Relaxed structures from a DFT study of an O vacancy near the interface of amorphous Al2O3 on amorphous InGaZnO4

They can include metastable forms and reference structures, such as a clean host or a free molecule. Learned potentials proposed many of the starting structures, and made any amorphous part.

A reaction's end (Al52Ga20H2In20O157Zn20, charge +2), relaxed in r2SCAN:
271
Lattice="11 0 0 0 11 0 0 0 25.6374" pbc="T T T"
O 7.575 9.53 0.242
O 0.253 9.94 0.207
Ga 8.305 3.79 0.304
In 2.529 3.99 0.484
O 5.616 7.264 0.566
Zn 6.906 0.286 0.732
Zn 3.496 0.591 0.7
O 1.403 7.746 1.049
Ga 5.641 5.359 1.096
O 8.909 5.383 1.072
In 3.539 7.59 1.058
In 9.412 9.119 1.09
O 5.777 3.307 1.237
O 3.79 5.462 1.232
In 10.929 6.168 1.172
O 3.039 2.259 1.64
O 9.079 2.701 1.602
O 3.325 9.847 1.584
O 0.375 0.977 1.732
Zn 10.984 2.908 1.652
Zn 1.445 9.697 1.829
O 0.915 4.503 2.159
O 5.79 0.326 2.366
O 9.645 7.557 2.534
O 8.769 10.635 2.461
Ga 5.782 2.155 2.61
O 6.352 5.628 2.849
Zn 8.419 5.844 2.961
Ga 10.347 0.321 3.103
O 4.285 7.734 3.066
Ga 2.82 2.061 3.446
Zn 8.854 2.902 3.512
O 0.383 9.741 3.48
In 4.245 9.907 3.498
O 1.052 6.741 3.657
O 7.161 2.115 3.825
O 4.57 2.706 3.913
Zn 4.981 4.725 4.001
Ga 1.32 4.898 3.97
Ga 10.732 7.991 3.981
O 2.86 0.38 4.128
O 9.343 4.588 4.239
In 7.363 10.95 4.151
O 1.58 3.033 4.337
Zn 2.871 7.138 4.261
In 6.012 7.364 4.306
O 10.087 1.488 4.489
O 6.003 9.424 4.465
O 3.189 5.206 4.562
O 7.913 6.914 4.987
Zn 1.579 10.206 5.046
O 2.939 8.851 5.123
Ga 5.697 2.449 5.528
O 6.168 4.255 5.523
O 8.763 10.074 5.468
Zn 0.125 2.974 5.68
O 10.648 8.139 5.776
O 6.575 0.92 5.95
O 0.844 4.943 5.898
In 8.279 5.008 5.96
O 5.031 6.84 6.119
In 2.781 4.099 6.416
In 9.76 0.559 6.484
O 4.124 2.366 6.6
In 8.651 8.251 6.584
O 0.812 10.762 6.744
Zn 0.272 6.556 6.761
In 3.852 8.31 6.939
O 9.724 2.639 7.032
Zn 2.724 0.956 7.117
O 1.49 2.555 7.184
O 4.127 10.415 7.312
Zn 5.653 5.412 7.36
O 9.383 6.322 7.387
O 1.725 7.699 7.628
In 6.338 10.831 7.67
O 7.422 4.43 7.779
O 7.03 8.825 7.796
Ga 0.802 9.313 7.922
O 8.428 0.414 8.137
O 4.008 4.54 8.059
In 8.078 2.553 8.5
O 6.068 1.879 8.641
Ga 4.406 2.724 8.557
O 10.115 9.059 8.673
In 0.238 3.058 8.816
Zn 8.505 5.529 9.021
O 4.185 8.327 9.043
O 3.315 1.188 9.126
Ga 3.86 10.227 9.22
O 5.959 6.12 9.253
O 1.947 9.783 9.363
O 10.921 1.146 9.604
O 9.414 3.814 9.641
Zn 2.262 7.61 9.591
In 6.305 8.153 9.654
O 5.675 10.39 9.826
O 1.714 3.912 9.992
In 9.35 10.892 9.98
Zn 1.633 0.535 10.126
O 8.33 7.061 10.249
Ga 9.996 7.9 10.185
Ga 4.706 5.281 10.29
O 4.562 3.415 10.383
O 0.509 6.934 10.42
Zn 6.098 1.276 10.546
O 8.054 1.474 10.584
O 3.221 6.393 10.755
Ga 2.897 3.007 11.169
O 9.767 9.368 11.354
In 1.255 5.333 11.599
O 2.196 1.413 11.708
In 9.193 2.82 11.669
O 3.408 9.319 11.806
O 5.923 8.454 11.943
O 5.463 5.898 11.995
Zn 7.555 6.234 11.961
Ga 4.252 7.478 11.964
O 5.226 1.2 12.235
O 10.993 3.626 12.173
Zn 5.039 10.298 12.326
O 8.183 4.502 12.432
O 2.845 4.214 12.539
O 10.126 1.095 12.811
Ga 0.95 1.307 13.032
O 8.337 7.7 13.242
Ga 9.818 8.909 13.152
Ga 2.301 9.073 13.281
Zn 4.385 4.869 13.392
O 0.573 8.225 13.441
O 3.276 7.326 13.501
Ga 5.938 2.013 13.676
O 0.61 5.534 13.7
Ga 6.718 8.398 13.744
O 7.788 2.153 13.827
O 1.545 10.745 13.825
Al 0.012 3.925 13.912
O 5.886 3.817 14.017
O 6.282 10.154 14.029
Al 7.776 4.013 14.074
O 0.993 2.541 14.394
Al 0.682 6.935 14.673
O 9.55 9.877 14.679
In 9.307 0.995 14.793
O 9.507 3.774 14.875
O 7.498 5.532 15.049
O 3.136 9.225 15.102
O 5.745 7.582 15.203
O 4.152 5.666 15.345
Al 3.67 7.487 15.306
O 5.326 1.411 15.367
Al 1.956 10.457 15.521
Al 6.189 10.886 15.619
O 10.271 7.18 15.684
Al 5.853 5.66 15.809
O 2.012 6.73 15.771
O 3.098 3.355 15.898
Al 8.691 6.438 16.033
Al 1.444 2.465 16.132
Al 2.539 5.025 16.133
O 7.814 0.246 16.223
Al 9.887 8.913 16.182
O 2.337 0.943 16.311
O 8.199 8.173 16.33
O 0.587 9.637 16.327
Al 4.651 2.727 16.405
O 10.567 1.787 16.54
O 0.745 4.18 16.472
Al 9.862 3.514 16.693
O 5.772 4.07 16.759
O 5.544 9.736 16.783
Al 6.532 8.194 16.893
O 8.074 2.735 17.242
O 8.924 5.074 17.199
O 3.965 7.677 17.305
O 6.603 6.38 17.368
Al 7.292 4.251 17.611
Al 7.869 1.087 17.756
Al 4.215 9.314 17.838
O 2.64 5.184 17.911
O 2.76 10.205 17.888
O 4.419 1.908 17.963
Al 1.103 9.505 18.006
Al 2.823 1.056 18.142
O 1.576 2.393 18.165
O 10.157 8.938 18.245
Al 2.799 6.85 18.366
O 10.297 3.425 18.548
Al 1.151 4.261 18.472
Al 10.868 1.731 18.65
O 1.402 7.896 18.599
O 6.53 0.423 18.715
O 6.799 8.503 18.7
O 9.227 0.766 18.81
O 0.11 5.676 18.834
O 0.552 10.931 18.974
Al 7.205 6.729 19.088
Al 10.679 7.338 19.145
Al 9.448 4.979 19.194
O 8.935 6.779 19.245
O 7.438 4.707 19.317
Al 9.853 10.265 19.395
Al 5.166 1.447 19.549
H 8.393 9.024 19.643
O 4.6 9.32 19.633
Al 6.338 9.935 19.802
O 3.459 0.761 19.933
O 3.52 6.753 19.99
O 1.838 4.261 20.305
H 8.573 9.291 20.341
O 6.009 6.399 20.366
O 0.439 1.841 20.473
O 5.986 2.808 20.457
Al 4.924 7.752 20.706
Al 0.814 0.14 20.84
Al 6.145 4.626 20.779
O 9.714 4.699 20.94
O 10.936 7.465 20.913
O 1.91 9.695 20.901
O 5.801 0.338 20.965
Al 2.925 5.472 21.04
Al 3.635 10.26 21.03
O 10.191 10.36 21.12
O 6.545 8.876 21.291
Al 1.25 3.032 21.427
O 4.342 4.539 21.642
Al 1.374 8.164 21.738
Al 6.676 1.727 21.773
Al 10.991 5.765 21.767
O 3.864 8.55 21.905
O 1.784 6.391 22.067
O 8.264 2.413 22.243
O 7.122 4.848 22.326
Al 8.829 4.234 22.423
O 2.596 2.426 22.478
O 0.877 0.371 22.609
O 0.441 4.038 22.614
Al 7.227 9.484 22.775
O 3.811 10.988 22.767
Al 4.08 3.294 22.881
Al 10.412 10.237 22.95
O 7.14 0.262 23.124
O 5.498 2.193 23.093
O 9.747 5.961 23.067
O 8.925 9.093 23.119
Al 2.366 0.845 23.315
O 0.578 8.792 23.26
O 5.021 6.626 23.409
Al 5.342 0.286 23.645
Al 4.209 8.131 23.557
Al 6.491 5.804 23.695
Al 9.272 7.452 23.811
Al 8.566 1.676 23.865
O 5.697 9.284 23.953
O 9.898 0.548 24.23
O 9.277 3.585 24.198
O 7.541 7.19 24.189
Al 0.065 3.962 24.316
O 4.039 3.5 24.635
O 2.884 8.28 24.678
O 2.102 0.57 24.982
Al 1.036 8.444 24.996
Al 5.667 2.756 25.128
O 6.578 4.654 25.083
O 7.434 2.063 25.205
O 0.96 5.188 25.187
Al 6.583 8.276 25.233
O 5.164 0.894 25.298
O 0.55 2.605 25.326
O 10.233 7.675 25.273
Al 0.389 0.781 25.511

A reaction's end (Al52Ga20H2In20O157Zn20, charge +2), relaxed in r2SCAN:
271
Lattice="11 0 0 0 11 0 0 0 25.6374" pbc="T T T"
O 0.269 9.932 0.206
Ga 8.313 3.776 0.305
O 7.579 9.518 0.268
In 2.539 3.983 0.484
O 5.621 7.251 0.551
Zn 6.927 0.282 0.742
Zn 3.515 0.586 0.706
Ga 5.652 5.349 1.089
O 8.917 5.37 1.072
In 3.553 7.582 1.059
O 1.419 7.739 1.056
In 9.426 9.115 1.088
O 5.8 3.301 1.233
O 3.8 5.451 1.243
In 10.938 6.162 1.177
O 3.057 2.256 1.645
O 9.089 2.69 1.607
O 3.336 9.845 1.593
O 0.39 0.973 1.733
Zn 10.993 2.904 1.651
Zn 1.456 9.691 1.829
O 0.922 4.498 2.165
O 5.802 0.324 2.377
O 9.651 7.552 2.537
O 8.777 10.635 2.462
Ga 5.789 2.155 2.609
O 6.361 5.628 2.846
Zn 8.425 5.839 2.954
Ga 10.355 0.322 3.098
O 4.296 7.732 3.069
Ga 2.828 2.06 3.448
Zn 8.859 2.902 3.512
O 0.388 9.739 3.48
In 4.252 9.907 3.505
O 1.055 6.74 3.663
O 7.165 2.12 3.832
O 4.578 2.71 3.913
Zn 4.985 4.728 3.992
Ga 1.327 4.898 3.972
Ga 10.735 7.991 3.983
O 2.871 0.384 4.143
In 7.365 10.95 4.149
O 9.348 4.588 4.242
O 1.594 3.034 4.343
Zn 2.875 7.139 4.257
In 6.019 7.364 4.307
O 10.096 1.488 4.487
O 6.006 9.424 4.479
O 3.195 5.209 4.565
O 7.918 6.918 4.991
Zn 1.581 10.207 5.043
O 2.941 8.852 5.122
Ga 5.708 2.454 5.523
O 6.17 4.263 5.521
O 8.764 10.072 5.466
Zn 0.128 2.972 5.674
O 10.651 8.141 5.779
O 0.847 4.941 5.9
O 6.585 0.925 5.954
In 8.279 5.011 5.957
O 5.038 6.844 6.123
In 2.786 4.096 6.412
In 9.76 0.559 6.477
O 4.135 2.369 6.6
In 8.652 8.253 6.585
O 0.811 10.762 6.741
Zn 0.275 6.554 6.758
In 3.854 8.312 6.936
O 9.729 2.637 7.031
Zn 2.731 0.956 7.105
O 1.495 2.549 7.177
O 4.129 10.419 7.308
Zn 5.653 5.412 7.358
O 9.385 6.323 7.387
O 1.727 7.7 7.623
In 6.339 10.835 7.672
O 7.423 4.43 7.776
O 7.034 8.83 7.804
Ga 0.8 9.31 7.912
O 8.431 0.417 8.133
O 4.008 4.54 8.062
In 8.077 2.551 8.495
O 6.068 1.88 8.647
Ga 4.407 2.724 8.555
O 10.113 9.06 8.669
In 0.239 3.053 8.803
Zn 8.51 5.525 9.015
O 4.182 8.334 9.042
O 3.31 1.19 9.125
Ga 3.858 10.235 9.214
O 5.953 6.119 9.254
O 1.945 9.783 9.357
O 10.914 1.151 9.618
O 9.416 3.81 9.633
Zn 2.259 7.62 9.586
In 6.297 8.153 9.651
O 5.668 10.398 9.831
O 1.716 3.906 9.979
In 9.346 10.888 9.973
Zn 1.627 0.531 10.126
O 8.326 7.052 10.246
Ga 9.989 7.896 10.176
Ga 4.694 5.279 10.282
O 4.559 3.411 10.384
O 0.506 6.937 10.408
Zn 6.096 1.284 10.556
O 8.053 1.468 10.586
O 3.213 6.398 10.75
Ga 2.89 2.997 11.161
O 9.752 9.361 11.349
In 1.257 5.337 11.58
O 2.199 1.399 11.712
In 9.207 2.813 11.652
O 3.398 9.326 11.823
Zn 7.544 6.207 11.943
O 5.908 8.46 11.929
O 5.452 5.899 11.995
Ga 4.236 7.479 11.967
O 10.994 3.64 12.153
O 5.238 1.204 12.256
Zn 5.028 10.307 12.327
O 8.158 4.471 12.415
O 2.84 4.212 12.523
O 10.129 1.106 12.818
Ga 0.956 1.304 13.042
Ga 9.808 8.89 13.143
O 8.329 7.673 13.232
Ga 2.291 9.083 13.295
Zn 4.375 4.855 13.378
O 0.566 8.229 13.437
O 3.257 7.324 13.502
Ga 5.939 2.004 13.711
O 0.616 5.546 13.678
Ga 6.71 8.391 13.704
O 7.786 2.146 13.873
Al 0.027 3.934 13.89
O 1.517 10.742 13.857
O 5.877 3.818 14.038
O 6.281 10.138 14.045
Al 7.787 3.998 14.069
O 1.029 2.568 14.371
Al 0.684 6.936 14.664
O 9.524 9.853 14.668
In 9.316 0.975 14.801
O 9.522 3.827 14.853
O 7.484 5.511 15.047
O 5.718 7.548 15.144
O 3.097 9.209 15.123
O 4.128 5.646 15.347
Al 3.644 7.47 15.308
O 5.332 1.38 15.398
Al 1.914 10.436 15.557
Al 6.21 10.857 15.645
O 10.27 7.186 15.673
Al 5.829 5.571 15.78
O 1.997 6.718 15.776
O 3.089 3.34 15.912
Al 8.715 6.398 15.986
Al 1.429 2.45 16.125
Al 2.523 5.011 16.146
O 7.841 0.193 16.248
Al 9.849 8.912 16.182
O 2.32 0.925 16.33
O 8.171 8.116 16.323
Al 4.626 2.688 16.426
O 0.528 9.646 16.381
O 10.574 1.795 16.457
O 0.747 4.179 16.474
Al 9.875 3.504 16.669
O 5.769 4.017 16.76
Al 6.462 8.103 16.77
O 5.562 9.678 16.791
O 8.102 2.712 17.165
O 8.907 5.066 17.188
O 3.949 7.684 17.308
O 6.507 6.364 17.362
Al 7.303 4.188 17.581
Al 7.882 1.089 17.758
O 2.629 5.197 17.921
Al 4.212 9.322 17.856
O 2.737 10.186 17.92
O 4.375 1.91 17.987
Al 1.044 9.533 18.067
Al 2.796 1.042 18.168
O 1.557 2.385 18.181
O 10.022 8.962 18.335
Al 2.765 6.871 18.375
O 10.299 3.422 18.533
Al 1.148 4.266 18.479
H 7.968 8.592 18.511
O 1.341 7.903 18.594
O 7.006 8.48 18.648
O 6.497 0.464 18.668
Al 10.875 1.732 18.722
O 9.253 0.86 18.808
O 0.1 5.683 18.842
O 0.516 10.942 19.012
Al 7.188 6.563 19.065
Al 9.466 4.953 19.195
O 8.903 6.733 19.246
Al 10.632 7.348 19.175
O 7.419 4.66 19.286
Al 5.168 1.425 19.545
Al 9.657 10.306 19.512
O 4.743 9.287 19.594
O 3.474 0.726 19.944
Al 6.509 9.989 19.872
O 3.503 6.782 19.996
H 8.148 10.024 20.072
O 1.838 4.261 20.311
O 5.978 6.364 20.322
O 0.446 1.836 20.517
O 5.973 2.795 20.47
Al 4.961 7.759 20.733
Al 6.104 4.599 20.797
Al 0.812 0.11 20.852
O 9.713 4.68 20.943
O 10.921 7.441 20.934
O 1.93 9.673 20.891
O 5.828 0.332 20.97
Al 2.924 5.484 21.038
Al 3.666 10.239 21.032
O 10.221 10.331 21.174
O 6.515 8.792 21.318
Al 1.272 3.03 21.445
O 4.336 4.535 21.644
Al 1.366 8.155 21.736
Al 6.685 1.718 21.782
Al 10.995 5.749 21.777
O 3.876 8.559 21.902
O 1.787 6.388 22.076
O 8.27 2.409 22.249
O 7.117 4.846 22.315
Al 8.825 4.227 22.427
O 2.615 2.416 22.485
O 0.909 0.344 22.627
O 0.459 4.039 22.623
Al 7.26 9.462 22.742
O 3.841 10.98 22.772
Al 4.092 3.286 22.89
Al 10.43 10.22 22.975
O 7.159 0.243 23.121
O 5.517 2.192 23.108
O 9.745 5.938 23.077
O 8.939 9.079 23.159
Al 2.395 0.83 23.32
O 0.592 8.772 23.271
O 5.032 6.627 23.377
Al 4.225 8.134 23.554
Al 5.37 0.254 23.66
Al 6.496 5.801 23.692
Al 9.281 7.434 23.824
Al 8.582 1.665 23.866
O 5.713 9.279 23.959
O 9.917 0.546 24.242
O 9.287 3.573 24.202
O 7.551 7.171 24.202
Al 0.073 3.961 24.322
O 4.05 3.496 24.642
O 2.904 8.273 24.684
O 2.124 0.571 24.99
Al 1.054 8.43 25
Al 5.682 2.745 25.12
O 6.584 4.643 25.073
O 7.45 2.05 25.207
O 0.97 5.186 25.193
Al 6.597 8.272 25.232
O 5.184 0.883 25.306
O 0.567 2.605 25.331
O 10.247 7.66 25.284
Al 0.408 0.777 25.509

A reaction's end (Al52Ga20H2In20O157Zn20, charge +2), relaxed in r2SCAN:
271
Lattice="11 0 0 0 11 0 0 0 25.6374" pbc="T T T"
O 0.252 9.944 0.201
Ga 8.3 3.777 0.308
O 7.564 9.521 0.263
In 2.524 3.986 0.478
O 5.612 7.257 0.547
Zn 6.885 0.278 0.721
Zn 3.483 0.593 0.684
In 3.544 7.591 1.048
O 1.415 7.752 1.049
Ga 5.635 5.354 1.096
O 8.915 5.369 1.068
In 9.412 9.12 1.09
O 5.766 3.301 1.238
O 3.785 5.46 1.232
In 10.936 6.17 1.177
O 3.033 2.256 1.634
O 9.069 2.688 1.607
Zn 10.973 2.913 1.647
O 3.326 9.851 1.573
O 0.372 0.981 1.729
Zn 1.446 9.703 1.824
O 0.91 4.5 2.165
O 5.789 0.323 2.367
O 9.646 7.552 2.535
O 8.776 10.628 2.472
Ga 5.784 2.151 2.611
O 6.353 5.628 2.846
Zn 8.421 5.839 2.953
Ga 10.352 0.323 3.103
O 4.291 7.738 3.058
Ga 2.82 2.061 3.44
Zn 8.853 2.899 3.517
O 0.387 9.741 3.479
In 4.249 9.91 3.488
O 1.053 6.742 3.652
O 7.159 2.112 3.829
O 4.569 2.705 3.911
Zn 4.983 4.724 4
Ga 1.323 4.899 3.97
Ga 10.732 7.992 3.979
O 2.861 0.379 4.121
O 9.339 4.587 4.24
Zn 2.873 7.141 4.249
In 7.366 10.947 4.152
O 1.593 3.035 4.347
In 6.013 7.366 4.305
O 10.093 1.49 4.492
O 6.001 9.425 4.468
O 3.191 5.212 4.56
O 7.912 6.917 4.989
Zn 1.583 10.205 5.043
O 2.943 8.851 5.12
Ga 5.698 2.447 5.526
O 6.167 4.253 5.523
O 8.764 10.075 5.475
Zn 0.125 2.976 5.68
O 10.649 8.139 5.774
O 0.843 4.944 5.895
O 6.579 0.919 5.952
In 8.275 5.011 5.958
O 5.037 6.841 6.121
In 2.782 4.095 6.408
In 9.763 0.56 6.486
O 4.124 2.362 6.599
In 8.652 8.251 6.585
O 0.817 10.762 6.743
Zn 0.273 6.556 6.759
In 3.853 8.309 6.935
O 9.725 2.639 7.035
Zn 2.722 0.956 7.116
O 1.489 2.557 7.187
O 4.128 10.414 7.312
Zn 5.65 5.411 7.362
O 9.384 6.322 7.388
O 1.726 7.698 7.628
In 6.339 10.83 7.671
O 7.421 4.432 7.779
O 7.033 8.826 7.802
Ga 0.804 9.312 7.92
O 8.429 0.416 8.14
O 4.005 4.537 8.056
In 8.077 2.554 8.498
O 6.066 1.879 8.64
Ga 4.403 2.724 8.554
O 10.117 9.059 8.67
In 0.238 3.059 8.818
Zn 8.505 5.529 9.02
O 4.185 8.325 9.041
O 3.314 1.187 9.126
Ga 3.86 10.226 9.218
O 5.957 6.117 9.258
O 1.948 9.782 9.363
O 10.922 1.146 9.604
O 9.412 3.814 9.644
Zn 2.264 7.609 9.591
In 6.303 8.151 9.654
O 5.672 10.389 9.832
O 1.715 3.909 9.997
In 9.35 10.896 9.981
Zn 1.634 0.536 10.125
O 8.33 7.06 10.25
Ga 9.997 7.899 10.181
Ga 4.706 5.279 10.297
O 4.562 3.414 10.383
O 0.51 6.933 10.421
Zn 6.095 1.28 10.545
O 8.05 1.476 10.586
O 3.22 6.393 10.759
Ga 2.9 3.006 11.174
O 9.769 9.368 11.35
In 1.257 5.331 11.598
O 2.196 1.411 11.711
In 9.184 2.826 11.672
O 3.405 9.318 11.809
O 5.923 8.452 11.949
O 5.462 5.897 12.002
Zn 7.553 6.238 11.963
Ga 4.251 7.477 11.97
O 5.222 1.199 12.235
O 10.989 3.627 12.172
Zn 5.042 10.296 12.313
O 8.177 4.506 12.442
O 2.85 4.215 12.543
O 10.121 1.097 12.807
Ga 0.945 1.306 13.029
Ga 9.818 8.908 13.146
O 8.336 7.704 13.242
Ga 2.301 9.076 13.284
Zn 4.39 4.869 13.404
O 0.573 8.223 13.441
O 3.277 7.332 13.509
Ga 5.936 2.008 13.675
O 0.613 5.529 13.701
O 7.787 2.153 13.829
Ga 6.717 8.402 13.752
O 1.534 10.743 13.829
Al 0.005 3.924 13.909
O 5.881 3.806 14.026
O 6.275 10.159 14.031
Al 7.764 4.017 14.084
O 0.984 2.539 14.395
Al 0.685 6.931 14.67
O 9.56 9.882 14.671
In 9.303 0.995 14.788
O 9.503 3.777 14.876
O 7.486 5.541 15.06
O 3.126 9.229 15.114
O 5.745 7.602 15.218
Al 3.67 7.494 15.313
O 5.328 1.422 15.378
O 4.16 5.675 15.354
Al 1.941 10.458 15.525
Al 6.18 10.892 15.618
O 10.279 7.176 15.686
Al 5.856 5.706 15.846
O 2.012 6.728 15.772
O 3.1 3.358 15.891
Al 8.697 6.435 16.032
Al 1.444 2.466 16.129
Al 2.543 5.026 16.131
O 7.811 0.237 16.219
Al 9.887 8.911 16.168
O 2.333 0.942 16.311
O 8.21 8.179 16.298
O 0.574 9.638 16.343
Al 4.662 2.753 16.406
O 10.561 1.782 16.547
O 0.745 4.174 16.479
Al 9.859 3.513 16.693
O 5.774 4.104 16.784
O 5.543 9.746 16.794
Al 6.573 8.239 16.912
O 8.067 2.733 17.232
O 8.921 5.068 17.192
O 3.949 7.681 17.306
O 6.604 6.44 17.397
Al 7.301 4.248 17.631
Al 7.856 1.089 17.746
Al 4.203 9.318 17.829
O 2.648 5.177 17.91
O 2.749 10.208 17.895
O 4.41 1.934 17.962
Al 1.098 9.502 18.017
Al 2.827 1.062 18.137
O 1.569 2.385 18.17
O 10.124 8.922 18.271
Al 2.792 6.844 18.365
Al 1.162 4.251 18.473
Al 10.858 1.725 18.645
O 10.285 3.416 18.553
O 1.394 7.891 18.6
O 6.513 0.453 18.706
O 6.925 8.587 18.707
O 9.204 0.758 18.809
O 0.131 5.659 18.849
O 0.527 10.92 18.975
Al 7.248 6.803 19.097
Al 9.458 4.969 19.205
O 8.971 6.756 19.198
Al 10.687 7.323 19.151
O 7.456 4.706 19.331
Al 9.833 10.256 19.373
Al 5.16 1.464 19.546
O 4.624 9.311 19.612
Al 6.36 9.961 19.793
O 3.461 0.755 19.92
O 3.52 6.747 19.986
O 1.85 4.24 20.304
O 6.027 6.429 20.348
O 0.421 1.818 20.474
O 5.983 2.825 20.451
Al 4.918 7.756 20.686
Al 0.77 0.106 20.834
Al 6.161 4.642 20.768
O 10.936 7.43 20.927
O 1.899 9.681 20.894
O 5.793 0.359 20.959
O 9.714 4.714 20.963
Al 2.933 5.461 21.036
Al 3.634 10.259 21.019
O 10.118 10.298 21.1
O 6.59 8.934 21.269
Al 1.256 3.007 21.418
H 8.668 7.229 21.399
O 4.35 4.54 21.642
H 7.993 7.104 21.674
Al 1.368 8.149 21.743
Al 6.672 1.741 21.764
Al 0.019 5.733 21.797
O 3.885 8.561 21.89
O 1.803 6.382 22.071
O 8.265 2.412 22.233
O 7.124 4.846 22.329
Al 8.826 4.216 22.431
O 2.602 2.398 22.458
O 0.848 0.34 22.594
O 0.466 4.012 22.613
Al 7.26 9.512 22.76
O 3.803 10.976 22.761
Al 4.075 3.284 22.873
Al 10.391 10.217 22.966
O 7.149 0.279 23.122
O 5.495 2.19 23.086
O 9.832 5.909 23.155
O 8.927 9.098 23.199
Al 2.348 0.823 23.296
O 0.573 8.778 23.26
O 5.038 6.636 23.388
Al 4.224 8.14 23.547
Al 5.341 0.287 23.63
Al 6.488 5.792 23.706
Al 9.283 7.422 23.828
Al 8.556 1.673 23.862
O 5.72 9.283 23.937
O 9.894 0.554 24.23
O 9.267 3.564 24.197
O 7.559 7.151 24.219
Al 0.051 3.99 24.312
O 4.032 3.496 24.626
O 2.891 8.285 24.663
O 2.086 0.579 24.966
Al 1.039 8.443 24.998
Al 5.659 2.755 25.127
O 6.566 4.638 25.084
O 7.423 2.058 25.206
O 0.972 5.195 25.191
Al 6.595 8.267 25.223
O 5.155 0.889 25.286
O 0.536 2.622 25.325
O 10.242 7.672 25.29
Al 0.377 0.792 25.507
